Relaxed structures from a DFT study of Ir on Si's site in SiC (P63mc); 4H polytype, hexagonal (h) Si site

They can include metastable forms, forms that only their symmetry keeps from distorting, and reference structures, such as a clean host or a free molecule. Many lattices were held, and may come from another functional.

A supercell with the defect (36 C, 1 Ir and 35 Si atoms, charge +1), relaxed in r2SCAN:
72
Lattice="9.228 0 0 4.614 7.9917 0 0 0 10.0714" pbc="T T T"
C 1.618 2.709 1.849
C 7.611 2.711 1.848
C 4.613 7.9 1.848
C 4.614 2.67 1.882
C 3.081 5.325 1.882
C 6.146 5.325 1.882
C 9.228 5.331 1.889
C 7.692 7.99 1.889
C 10.763 7.99 1.889
Si 3.107 1.761 2.533
Si 6.121 1.761 2.533
Ir 9.227 1.776 2.503
Si 4.614 4.44 2.526
Si 7.687 4.475 2.533
Si 10.768 4.473 2.533
Si 6.18 7.085 2.533
Si 9.228 7.104 2.523
Si 12.275 7.084 2.533
C 3.08 1.775 4.416
C 6.149 1.775 4.415
C 4.614 4.44 4.414
C 7.688 4.443 4.416
C 10.767 4.443 4.415
C 6.154 7.101 4.415
C 9.228 7.104 4.413
C 12.301 7.1 4.416
C 9.228 1.776 4.511
Si 4.614 2.666 5.041
Si 3.077 5.326 5.041
Si 6.15 5.327 5.041
Si 9.227 5.332 5.043
Si 7.693 7.99 5.043
Si 10.762 7.99 5.043
Si 1.563 2.678 5.055
Si 7.664 2.679 5.055
Si 4.613 7.962 5.055
C 1.541 2.666 6.933
C 4.614 2.663 6.923
C 7.686 2.666 6.933
C 6.153 5.329 6.923
C 9.228 5.33 6.924
C 12.302 5.328 6.923
C 4.614 7.987 6.933
C 7.691 7.991 6.924
C 10.764 7.991 6.924
Si 1.543 0.885 7.548
Si 7.684 0.885 7.547
Si 3.083 3.556 7.549
Si 6.145 3.556 7.549
Si 9.228 3.558 7.548
Si 4.613 6.208 7.549
Si 4.614 0.887 7.555
Si 7.69 6.216 7.555
Si 10.765 6.216 7.555
C 1.541 0.886 9.441
C 4.614 0.888 9.449
C 7.686 0.887 9.441
C 3.085 3.557 9.44
C 6.142 3.558 9.44
C 9.228 3.555 9.441
C 4.613 6.205 9.44
C 7.69 6.216 9.449
C 10.766 6.216 9.449
Si 1.545 2.667 10.021
Si 7.683 2.669 10.021
Si 4.613 7.983 10.021
Si 4.614 2.661 10.065
Si 6.154 5.329 10.065
Si 9.228 5.33 10.069
Si 12.301 5.329 10.065
Si 7.692 7.99 10.069
Si 10.763 7.99 10.069

A supercell with the defect (128 C, 1 Ir and 127 Si atoms, charge +1), relaxed in r2SCAN:
256
Lattice="12.304 0 0 6.152 10.6556 0 0 0 20.1428" pbc="T T T"
C 1.624 2.713 1.849
C 10.683 2.709 1.849
C 6.15 10.563 1.849
C 4.626 2.669 1.883
C 7.679 2.669 1.883
C 3.086 5.336 1.883
C 6.152 5.328 1.885
C 9.22 5.335 1.884
C 12.302 5.331 1.889
C 4.613 7.98 1.883
C 7.692 7.981 1.884
C 10.765 7.991 1.887
C 13.841 7.991 1.888
C 9.231 10.652 1.889
C 12.303 10.654 1.888
C 15.373 10.651 1.888
Si 3.117 1.761 2.534
Si 6.153 1.771 2.524
Si 9.19 1.76 2.533
Ir 12.309 1.78 2.502
Si 4.62 4.444 2.523
Si 7.687 4.444 2.522
Si 10.754 4.48 2.53
Si 13.851 4.483 2.533
Si 6.154 7.1 2.522
Si 9.229 7.105 2.52
Si 12.303 7.111 2.521
Si 15.377 7.107 2.523
Si 7.719 9.738 2.529
Si 16.886 9.743 2.532
Si 10.772 9.763 2.521
Si 13.835 9.763 2.522
C 3.084 1.777 4.418
C 6.154 1.776 4.414
C 9.224 1.777 4.417
C 4.616 4.442 4.414
C 7.691 4.442 4.414
C 10.764 4.446 4.416
C 13.847 4.446 4.418
C 6.154 7.105 4.413
C 9.23 7.105 4.412
C 12.305 7.106 4.413
C 15.381 7.106 4.414
C 7.694 9.764 4.415
C 10.768 9.769 4.413
C 13.843 9.769 4.414
C 16.917 9.765 4.417
C 12.307 1.779 4.511
Si 6.153 0 5.042
Si 4.621 2.667 5.045
Si 7.685 2.667 5.044
Si 3.082 5.333 5.045
Si 6.153 5.329 5.042
Si 9.223 5.332 5.044
Si 12.304 5.333 5.046
Si 4.614 7.986 5.044
Si 7.691 7.985 5.044
Si 10.767 7.992 5.041
Si 13.842 7.993 5.042
Si 9.233 10.653 5.046
Si 15.376 10.654 5.047
Si 1.566 2.681 5.062
Si 10.74 2.68 5.06
Si 6.153 10.625 5.06
C 3.076 0 6.927
C 6.152 0 6.926
C 9.228 0 6.927
C 1.542 2.666 6.938
C 4.615 2.664 6.927
C 7.689 2.664 6.927
C 10.763 2.666 6.937
C 3.077 5.329 6.927
C 6.152 5.328 6.926
C 9.227 5.328 6.927
C 12.304 5.328 6.927
C 4.614 7.991 6.927
C 7.69 7.991 6.927
C 10.766 7.992 6.925
C 13.842 7.992 6.925
C 6.152 10.652 6.937
Si 1.54 0.886 7.564
Si 4.615 0.887 7.56
Si 7.688 0.887 7.56
Si 10.762 0.886 7.563
Si 3.082 3.555 7.566
Si 6.151 3.552 7.561
Si 9.221 3.555 7.565
Si 12.303 3.555 7.564
Si 4.614 6.215 7.561
Si 7.688 6.215 7.561
Si 10.764 6.216 7.56
Si 13.842 6.216 7.56
Si 6.151 8.872 7.565
Si 9.228 8.877 7.56
Si 12.303 8.879 7.559
Si 15.378 8.878 7.56
C 4.612 0.886 9.45
C 7.688 0.886 9.45
C 10.764 6.214 9.45
C 13.84 6.214 9.45
C 9.226 8.878 9.45
C 12.302 8.878 9.449
C 15.378 8.878 9.45
C 1.536 0.886 9.451
C 10.764 0.886 9.451
C 3.075 3.551 9.453
C 6.15 3.55 9.451
C 9.225 3.551 9.453
C 12.302 3.55 9.451
C 4.612 6.214 9.451
C 7.688 6.214 9.45
C 6.15 8.877 9.453
Si 1.538 2.663 10.075
Si 4.614 2.663 10.076
Si 7.688 2.663 10.075
Si 10.764 2.663 10.075
Si 3.075 5.328 10.076
Si 6.151 5.327 10.075
Si 9.227 5.328 10.075
Si 12.303 5.328 10.075
Si 4.612 7.99 10.075
Si 7.69 7.99 10.075
Si 10.765 7.991 10.074
Si 13.84 7.991 10.074
Si 6.151 10.654 10.075
Si 9.228 10.654 10.075
Si 12.303 10.654 10.074
Si 15.378 10.654 10.075
C 0 0 11.96
C 3.076 0 11.96
C 6.152 0 11.959
C 9.227 0 11.96
C 1.538 2.664 11.96
C 4.614 2.664 11.96
C 7.69 2.664 11.96
C 10.766 2.664 11.96
C 3.076 5.328 11.96
C 6.152 5.328 11.96
C 9.228 5.328 11.96
C 12.304 5.328 11.96
C 4.614 7.991 11.96
C 7.69 7.991 11.96
C 10.766 7.992 11.959
C 13.841 7.992 11.959
Si 3.077 1.776 12.589
Si 6.153 1.776 12.589
Si 9.228 1.776 12.589
Si 12.305 1.777 12.588
Si 4.615 4.441 12.589
Si 7.691 4.44 12.589
Si 10.767 4.441 12.589
Si 13.843 4.441 12.589
Si 6.153 7.104 12.589
Si 9.229 7.105 12.589
Si 12.305 7.105 12.589
Si 15.38 7.105 12.589
Si 7.691 9.768 12.589
Si 10.767 9.768 12.589
Si 13.842 9.768 12.589
Si 16.918 9.768 12.589
C 3.078 1.777 14.482
C 6.154 1.777 14.482
C 9.23 1.777 14.482
C 12.306 1.778 14.482
C 4.616 4.442 14.483
C 7.692 4.442 14.483
C 10.768 4.442 14.482
C 13.844 4.442 14.482
C 6.154 7.106 14.483
C 9.231 7.106 14.482
C 12.306 7.106 14.483
C 15.381 7.106 14.482
C 7.692 9.769 14.482
C 10.769 9.769 14.483
C 13.843 9.769 14.483
C 16.92 9.769 14.482
Si 0.001 0 15.099
Si 3.078 0 15.101
Si 6.153 0.001 15.104
Si 9.228 0 15.101
Si 1.54 2.665 15.1
Si 4.616 2.664 15.101
Si 7.69 2.664 15.101
Si 10.767 2.665 15.1
Si 3.077 5.33 15.101
Si 6.153 5.329 15.103
Si 9.229 5.33 15.101
Si 12.305 5.33 15.101
Si 4.614 7.992 15.101
Si 7.692 7.992 15.101
Si 10.767 7.993 15.104
Si 13.843 7.993 15.104
C 0 -0.001 16.99
C 3.078 -0.001 16.991
C 6.152 0 16.994
C 9.226 -0.001 16.991
C 1.54 2.665 16.99
C 4.616 2.663 16.99
C 7.689 2.663 16.991
C 10.765 2.665 16.99
C 3.076 5.33 16.99
C 6.153 5.328 16.992
C 9.228 5.33 16.991
C 12.304 5.33 16.991
C 4.613 7.991 16.991
C 7.692 7.991 16.991
C 10.767 7.992 16.994
C 13.842 7.992 16.994
Si 1.541 0.886 17.609
Si 4.614 0.887 17.62
Si 7.688 0.887 17.62
Si 10.762 0.885 17.609
Si 3.08 3.554 17.608
Si 6.152 3.552 17.618
Si 9.223 3.554 17.609
Si 12.303 3.555 17.609
Si 4.614 6.215 17.618
Si 7.689 6.215 17.619
Si 10.765 6.216 17.62
Si 13.841 6.216 17.62
Si 6.152 8.874 17.61
Si 9.228 8.879 17.62
Si 12.303 8.879 17.622
Si 15.379 8.879 17.62
C 1.539 0.885 19.51
C 4.612 0.886 19.518
C 7.688 0.886 19.518
C 10.76 0.884 19.508
C 3.085 3.557 19.505
C 6.15 3.551 19.515
C 9.216 3.557 19.507
C 12.302 3.553 19.51
C 4.613 6.214 19.515
C 7.688 6.214 19.516
C 10.764 6.214 19.518
C 13.84 6.214 19.518
C 6.151 8.866 19.507
C 9.226 8.878 19.518
C 12.302 8.878 19.519
C 15.378 8.878 19.518
Si 1.547 2.669 20.089
Si 4.618 2.662 20.134
Si 7.685 2.662 20.134
Si 10.756 2.667 20.091
Si 6.151 5.327 20.138
Si 9.225 5.331 20.137
Si 12.303 5.331 20.138
Si 15.381 5.332 20.134
Si 7.692 7.987 20.137
Si 10.766 7.991 20.14
Si 13.84 7.991 20.14
Si 16.914 7.988 20.135
Si 6.15 10.646 20.091
Si 9.23 10.653 20.138
Si 12.303 10.654 20.14
Si 15.375 10.652 20.138

A supercell with the defect (36 C, 1 Ir and 35 Si atoms, charge +1), relaxed in HSE06 with r2SCAN's correction to the forces for the k-mesh:
72
Lattice="9.2062 0 0 4.6031 7.9728 0 0 0 10.0483" pbc="T T T"
C 1.611 2.7 1.846
C 7.596 2.701 1.847
C 4.602 7.884 1.846
C 4.603 2.663 1.878
C 3.074 5.311 1.878
C 6.132 5.311 1.878
C 9.206 5.317 1.885
C 7.674 7.97 1.885
C 10.737 7.97 1.885
Si 3.103 1.758 2.529
Si 6.109 1.758 2.528
Ir 9.209 1.773 2.493
Si 4.605 4.431 2.522
Si 7.671 4.467 2.529
Si 10.745 4.465 2.528
Si 6.168 7.069 2.528
Si 9.208 7.088 2.517
Si 12.248 7.069 2.529
C 3.079 1.777 4.406
C 6.14 1.777 4.406
C 4.609 4.435 4.405
C 7.676 4.439 4.406
C 10.747 4.438 4.406
C 6.145 7.091 4.406
C 9.212 7.093 4.403
C 12.278 7.089 4.406
C 9.212 1.778 4.492
Si 3.075 0.001 5.032
Si 6.137 0.001 5.032
Si 1.562 2.675 5.044
Si 4.606 2.663 5.03
Si 7.649 2.676 5.044
Si 3.073 5.317 5.03
Si 6.138 5.318 5.03
Si 9.209 5.322 5.032
Si 4.605 7.947 5.044
C 1.538 2.659 6.918
C 4.604 2.656 6.908
C 7.669 2.659 6.918
C 6.139 5.316 6.908
C 9.207 5.317 6.909
C 12.274 5.315 6.908
C 4.603 7.969 6.918
C 7.674 7.971 6.909
C 10.739 7.971 6.909
Si 1.537 0.88 7.531
Si 4.601 0.883 7.538
Si 7.664 0.881 7.531
Si 3.074 3.545 7.533
Si 6.128 3.545 7.533
Si 9.204 3.547 7.531
Si 4.601 6.191 7.533
Si 7.67 6.199 7.538
Si 10.738 6.199 7.538
C 1.531 0.878 9.42
C 4.596 0.88 9.428
C 7.662 0.879 9.419
C 3.072 3.543 9.418
C 6.122 3.544 9.418
C 9.2 3.542 9.42
C 4.596 6.184 9.418
C 7.665 6.196 9.428
C 10.734 6.196 9.428
Si 1.539 2.659 9.997
Si 4.6 2.653 10.042
Si 7.661 2.66 9.998
Si 6.136 5.314 10.042
Si 9.203 5.316 10.046
Si 12.269 5.314 10.042
Si 4.599 7.962 9.998
Si 7.671 7.969 10.046
Si 10.735 7.969 10.046

A supercell with the defect (36 C, 1 Ir and 35 Si atoms, charge +1), relaxed in PBEsol with r2SCAN's correction to the forces for the k-mesh:
72
Lattice="9.2371 0 0 4.6185 7.9995 0 0 0 10.0796" pbc="T T T"
C 1.61 2.705 1.854
C 4.618 2.672 1.884
C 7.625 2.709 1.852
C 3.084 5.329 1.884
C 6.152 5.329 1.884
C 9.237 5.336 1.89
C 4.617 7.915 1.853
C 7.7 7.997 1.89
C 10.773 7.997 1.89
Si 3.111 1.763 2.538
Si 6.131 1.763 2.536
Ir 9.236 1.777 2.505
Si 4.621 4.446 2.53
Si 7.699 4.48 2.537
Si 10.779 4.478 2.537
Si 6.189 7.096 2.537
Si 9.239 7.112 2.525
Si 12.288 7.093 2.537
C 3.09 1.783 4.421
C 6.161 1.783 4.419
C 4.625 4.45 4.419
C 7.702 4.454 4.42
C 10.784 4.454 4.42
C 6.167 7.114 4.42
C 9.243 7.117 4.416
C 12.32 7.113 4.42
C 9.245 1.784 4.504
Si 3.086 0.002 5.047
Si 6.158 0.001 5.047
Si 4.622 2.672 5.046
Si 3.084 5.335 5.046
Si 6.159 5.336 5.046
Si 9.24 5.341 5.047
Si 1.568 2.684 5.058
Si 7.677 2.684 5.057
Si 4.621 7.975 5.057
C 1.544 2.668 6.939
C 4.62 2.665 6.93
C 7.695 2.668 6.939
C 3.078 5.333 6.93
C 6.16 5.334 6.93
C 9.238 5.335 6.93
C 4.619 7.996 6.939
C 7.7 7.998 6.931
C 10.775 7.998 6.93
Si 1.543 0.883 7.553
Si 4.617 0.886 7.562
Si 7.69 0.883 7.553
Si 3.084 3.556 7.556
Si 6.15 3.557 7.556
Si 9.236 3.559 7.553
Si 4.616 6.212 7.556
Si 7.696 6.22 7.562
Si 10.774 6.22 7.561
C 1.536 0.88 9.448
C 7.687 0.882 9.448
C 3.081 3.555 9.449
C 6.142 3.556 9.449
C 9.231 3.555 9.448
C 4.611 6.205 9.449
C 4.612 0.883 9.457
C 7.691 6.216 9.457
C 10.769 6.217 9.457
Si 1.541 2.666 10.032
Si 7.689 2.668 10.03
Si 4.614 7.991 10.03
Si 4.615 2.661 10.074
Si 6.156 5.332 10.074
Si 9.233 5.333 10.078
Si 12.309 5.332 10.074
Si 7.696 7.996 10.078
Si 10.77 7.996 10.077
